Relaxed structures: P63/mmc Cd(0001) on P63/mmc Ru(10-11)

7 cells of Cd(0001) on 4 of Ru(10-11), with [1-100] along [2-1-1-3]; the film is strained by +0.8% and −3.2% in the plane and +3.0% along its normal. The learned potential PET-MAD placed the film on the substrate, for up to three pairs of terminations. DFT then relaxed up to 6 Å on each side of the interface, with the rest of the substrate held and the rest of the film rigid, and the same atoms of each slab alone.

The interface (Cd35Ru48), relaxed in r2SCAN+rVV10:
83
Lattice="1.3496 4.8653 0 -9.4471 4.8653 0 0 0 38.4" pbc="T T F"
Ru -8.099 4.692 7.287
Ru -5.4 4.692 7.287
Ru -2.7 4.692 7.287
Ru -0.001 4.692 7.287
Ru -4.049 2.472 7.571
Ru -1.35 2.472 7.571
Ru -8.098 7.337 7.571
Ru -5.398 7.337 7.571
Ru -0.002 0.918 9.243
Ru -6.75 5.783 9.243
Ru -4.051 5.783 9.243
Ru -1.352 5.783 9.243
Ru -5.399 3.544 9.547
Ru -2.7 3.544 9.547
Ru 0 3.544 9.547
Ru -6.748 8.409 9.547
Ru -1.35 2.057 11.297
Ru -8.098 6.922 11.297
Ru -5.399 6.922 11.297
Ru -2.7 6.922 11.297
Ru -6.748 4.677 11.633
Ru -4.049 4.677 11.633
Ru -1.35 4.677 11.633
Ru -8.098 9.542 11.633
Ru -5.393 3.183 13.332
Ru -2.698 3.181 13.332
Ru 0.003 3.183 13.325
Ru -6.74 8.05 13.325
Ru -1.35 0.931 13.666
Ru -8.088 5.803 13.66
Ru -5.388 5.798 13.666
Ru -2.697 5.793 13.673
Ru -6.742 4.337 15.391
Ru -4.045 4.334 15.414
Ru -1.341 4.334 15.402
Ru -8.08 9.201 15.371
Ru -2.708 2.083 15.747
Ru 0.004 2.082 15.734
Ru -6.74 6.95 15.731
Ru -4.05 6.946 15.747
Ru -8.087 5.437 17.371
Ru -5.401 5.406 17.411
Ru -2.68 5.375 17.413
Ru 0.03 5.399 17.356
Ru -4.056 3.167 17.707
Ru -1.361 3.161 17.712
Ru -8.12 8.07 17.672
Ru -5.406 8.054 17.676
Cd -1.054 5.991 19.745
Cd -3.968 6.449 19.688
Cd -6.827 6.863 19.772
Cd -8.967 4.906 19.921
Cd -2.906 3.872 20.122
Cd -5.877 4.263 20.065
Cd -0.129 2.906 20.179
Cd -3.515 1.992 22.583
Cd -7.157 5.457 22.583
Cd -0.612 1.266 22.686
Cd -4.264 4.784 22.736
Cd -5.046 7.536 22.661
Cd -7.901 8.227 22.721
Cd -1.365 4.087 22.784
Cd -0.191 2.913 25.495
Cd -3.083 3.608 25.495
Cd -5.975 4.303 25.495
Cd -8.867 4.998 25.495
Cd -0.962 5.693 25.495
Cd -3.854 6.388 25.495
Cd -6.746 7.083 25.495
Cd -0.629 1.292 28.328
Cd -3.521 1.987 28.328
Cd -1.4 4.072 28.328
Cd -4.292 4.767 28.328
Cd -7.184 5.462 28.328
Cd -5.063 7.548 28.328
Cd -7.955 8.242 28.328
Cd -0.195 2.913 31.193
Cd -3.087 3.608 31.193
Cd -5.979 4.303 31.193
Cd -8.871 4.998 31.193
Cd -0.966 5.693 31.193
Cd -3.858 6.388 31.193
Cd -6.75 7.083 31.193

The strained slab of P63/mmc Cd(0001) alone (Cd35), relaxed in r2SCAN+rVV10:
35
Lattice="1.3496 4.8653 0 -9.4471 4.8653 0 0 0 25.6" pbc="T T F"
Cd -0.203 2.882 7.112
Cd -3.095 3.577 7.112
Cd -5.987 4.272 7.112
Cd -8.879 4.967 7.112
Cd -0.975 5.662 7.112
Cd -3.867 6.357 7.112
Cd -6.758 7.052 7.112
Cd -0.616 1.27 9.984
Cd -3.508 1.965 9.984
Cd -1.387 4.05 9.984
Cd -4.279 4.745 9.984
Cd -7.171 5.44 9.984
Cd -5.05 7.525 9.984
Cd -7.942 8.22 9.984
Cd -0.194 2.879 12.79
Cd -3.086 3.574 12.79
Cd -5.978 4.269 12.79
Cd -8.87 4.965 12.79
Cd -0.965 5.66 12.79
Cd -3.857 6.354 12.79
Cd -6.749 7.05 12.79
Cd -0.632 1.259 15.624
Cd -3.524 1.954 15.624
Cd -1.403 4.039 15.624
Cd -4.295 4.734 15.624
Cd -7.187 5.429 15.624
Cd -5.066 7.514 15.624
Cd -7.958 8.209 15.624
Cd -0.198 2.88 18.488
Cd -3.09 3.575 18.488
Cd -5.982 4.27 18.488
Cd -8.874 4.965 18.488
Cd -0.969 5.66 18.488
Cd -3.861 6.355 18.488
Cd -6.753 7.05 18.488
